Relaxed point defects in Ti2CN (P4/mmm)

Each is one defect in a periodic cell, named by the atoms that it adds and removes. Nearby atoms may have rearranged, and its site needn't be the most stable one. Unless it was free, the lattice is the bulk crystal's, which may come from another functional.

Cu in place of one Ti atom (C18CuN18Ti35), relaxed in r2SCAN:
72
Lattice="-3.0246 -3.0246 8.5501 6.0492 -6.0492 4.275 3.0246 9.0738 0" pbc="T T T"
Ti 0.014 0.007 0.039
C 1.518 4.526 0.011
Ti 1.52 -1.48 2.138
N -0.071 -0.082 2.137
N 3.11 -0.077 2.137
Ti 4.512 1.503 2.137
Cu 1.498 1.641 2.145
N 3.106 3.1 2.14
Ti 1.512 4.52 2.139
Ti 4.583 4.569 2.144
N 3.027 6.049 2.138
Ti 0.015 0.01 4.235
Ti 3.008 0.018 4.233
Ti 3.022 3.018 4.238
C 4.553 -4.538 4.288
Ti 3.039 -3.011 4.288
Ti 6.069 -3.043 4.319
C 1.515 -1.501 4.267
C 4.54 -1.512 4.276
Ti 6.041 -0.013 4.264
C 1.514 1.512 4.301
C 4.529 1.513 4.265
C 7.56 1.507 4.271
Ti 0.012 3.014 4.251
Ti 6.054 3.025 4.274
C 1.514 4.528 4.268
C 4.545 4.543 4.281
Ti 3.028 6.051 4.262
C 1.513 7.554 4.278
Ti 4.566 -4.54 6.416
N 0.008 -3.025 6.414
N 3.019 -3.022 6.414
N 5.969 -2.953 6.415
Ti -1.521 -1.513 6.408
Ti 1.498 -1.493 6.415
Ti 4.508 -1.469 6.414
N 0.004 0 6.414
N 3.009 0.006 6.412
N 6.039 -0.012 6.41
Ti 1.529 1.519 6.42
Ti 4.521 1.515 6.405
Ti 7.522 1.484 6.408
N 0 3.026 6.413
N 3.022 3.035 6.411
N 6.052 3.026 6.41
Ti 1.518 4.538 6.414
Ti 4.54 4.53 6.411
Ti 3.038 -6.06 8.531
C 1.524 -4.541 8.546
C 4.55 -4.539 8.542
C -1.505 -1.517 8.528
Ti 6.041 -0.009 8.546
C 1.52 1.52 8.55
Ti -0.008 -3.014 8.578
Ti 3.027 -3.025 8.551
C 1.507 -1.511 8.56
C 4.533 -1.508 8.557
Ti -0.005 -0.01 8.592
Ti 3.018 0.012 8.573
C 4.541 1.512 8.551
Ti 0.004 3.026 8.566
Ti 3.041 3.036 8.558
C 1.518 4.546 8.559
N 3.05 -6.058 10.691
N 0.018 -6.039 10.692
Ti 1.547 -4.58 10.688
Ti 4.556 -4.556 10.688
N 3.037 -3.026 10.689
Ti 4.541 -1.505 10.691
N 3.03 -0.001 10.692
N 6.059 -0.009 10.691
Ti 4.563 1.513 10.697

Cu in place of one C atom (C17CuN18Ti36), relaxed in r2SCAN:
72
Lattice="-3.0246 -3.0246 8.5501 6.0492 -6.0492 4.275 3.0246 9.0738 0" pbc="T T T"
C 1.509 4.528 0.002
N 3.025 -3.025 2.139
Ti 1.514 -1.487 2.121
N -0.007 -0.004 2.141
N 3.029 -0.001 2.146
Ti 4.515 1.514 2.125
N 3.034 3.032 2.147
Ti 1.509 4.512 2.122
N 3.025 6.047 2.136
Ti 4.536 4.553 2.156
Ti 1.509 1.513 2.315
C 4.541 -4.536 4.276
Ti 2.997 -3.03 4.268
Ti 5.922 -2.903 4.275
C 1.514 -1.514 4.277
C 4.513 -1.497 4.278
Ti 0 0 4.275
Ti 3.031 -0.008 4.292
Ti 6.052 0.021 4.275
C 1.511 1.517 4.304
C 4.537 1.513 4.281
C 7.54 1.494 4.27
Ti 8.949 2.904 4.27
Ti 3.03 3.037 4.288
Ti 6.026 3.032 4.269
C 1.512 4.537 4.275
C 4.538 4.539 4.273
Ti 3.036 6.041 4.256
Ti -1.509 -1.513 6.235
Ti 4.557 -4.533 6.396
N 0.007 -3.031 6.404
N 3.025 -3.025 6.413
N 6.042 -3.018 6.422
Ti 1.492 -1.516 6.429
Ti 4.529 -1.51 6.431
N 0.007 0.004 6.409
N 3.029 0.006 6.418
N 6.041 0.004 6.41
Ti 1.515 1.522 6.4
Ti 4.537 1.512 6.413
Ti 7.559 1.502 6.426
N 0 3.027 6.414
N 3.033 3.021 6.415
N 6.044 3.019 6.407
Ti 4.545 4.534 6.394
Ti 1.515 4.562 6.428
Ti 3.018 -6.041 8.533
C 1.536 -4.552 8.548
C 4.535 -4.535 8.548
C 1.508 -1.513 8.549
Ti 6.044 -0.013 8.537
C 4.537 1.512 8.544
C 7.563 1.507 8.521
C 1.515 4.546 8.548
Ti 0.127 -3.147 8.55
Ti 3.052 -3.019 8.557
Ti 6.038 -3.016 8.569
Cu -1.512 -1.512 8.55
C 4.535 -1.515 8.552
Ti 3.048 -0.008 8.556
Ti 0.125 0.121 8.555
C 1.533 1.531 8.555
Ti 0 3.025 8.55
Ti 3.022 3.003 8.551
N 3.021 -6.048 10.68
Ti 4.535 -4.562 10.704
Ti 1.512 -4.537 10.688
N 3.024 -3.024 10.687
Ti 4.538 -1.529 10.669
N 3.025 0 10.688
N 6.04 -0.007 10.678
Ti 4.559 1.511 10.701

Cu in place of one N atom (C18CuN17Ti36), relaxed in r2SCAN:
72
Lattice="-3.0246 -3.0246 8.5501 6.0492 -6.0492 4.275 3.0246 9.0738 0" pbc="T T T"
Ti 1.666 -1.648 2.139
Cu 0 0 2.138
N 3.045 0.002 2.137
Ti 1.653 1.661 2.14
N 3.059 3.05 2.14
Ti 1.512 4.537 2.138
Ti 4.518 4.513 2.138
N 3.027 6.033 2.136
C 4.537 -4.54 4.275
Ti 3.025 -3.025 4.275
Ti 6.05 -3.039 4.29
C 1.512 -1.509 4.275
C 4.539 -1.511 4.276
Ti 3.012 0.003 4.268
Ti 6.043 -0.01 4.251
C 1.513 1.513 4.275
C 4.537 1.512 4.275
C 7.56 1.512 4.275
Ti -0.001 3.011 4.266
Ti 3.03 3.035 4.299
Ti 6.062 3.022 4.282
C 1.513 4.537 4.276
C 4.535 4.535 4.274
Ti 3.024 6.064 4.26
Ti 0 0.003 4.478
Ti 4.383 -4.401 6.411
N -0.003 -3.021 6.414
N 2.993 -2.995 6.416
N 6.046 -3.008 6.414
Ti -1.512 -1.512 6.413
Ti 1.533 -1.543 6.416
Ti 4.556 -1.488 6.412
N 3.019 0.003 6.42
N 6.015 -0.025 6.41
Ti 7.421 1.364 6.41
Ti 1.524 1.542 6.416
Ti 4.516 1.527 6.408
N 0 3.025 6.413
N 3.024 3.02 6.414
N 6.029 3.023 6.414
Ti 1.543 4.52 6.408
Ti 4.505 4.527 6.405
N 0.002 0.004 6.45
Ti 3.036 -6.048 8.535
Ti 0.008 0.006 8.517
C -1.513 1.512 8.549
C 1.515 1.511 8.549
C 4.534 1.512 8.549
C 7.561 1.513 8.547
Ti 3.031 3.02 8.53
C 1.514 4.536 8.549
C 1.512 -4.537 8.55
C 4.535 -4.536 8.551
Ti -0.012 -3.026 8.565
Ti 3.018 -3.02 8.57
C -1.512 -1.513 8.553
C 1.515 -1.512 8.551
C 4.534 -1.511 8.551
Ti 3.025 0 8.55
Ti 6.041 -0.006 8.583
Ti 0.001 3.038 8.559
N 6.047 -0.004 10.65
N 3.027 -6.053 10.686
Ti 1.544 -4.527 10.695
Ti 4.507 -4.52 10.693
N 3.026 -3.02 10.687
Ti 1.533 -1.527 10.692
Ti 4.525 -1.542 10.684
N 3.03 -0.003 10.68
Ti 4.516 1.543 10.684
N 3.056 2.995 10.684
Ti 6.049 -0.003 12.622
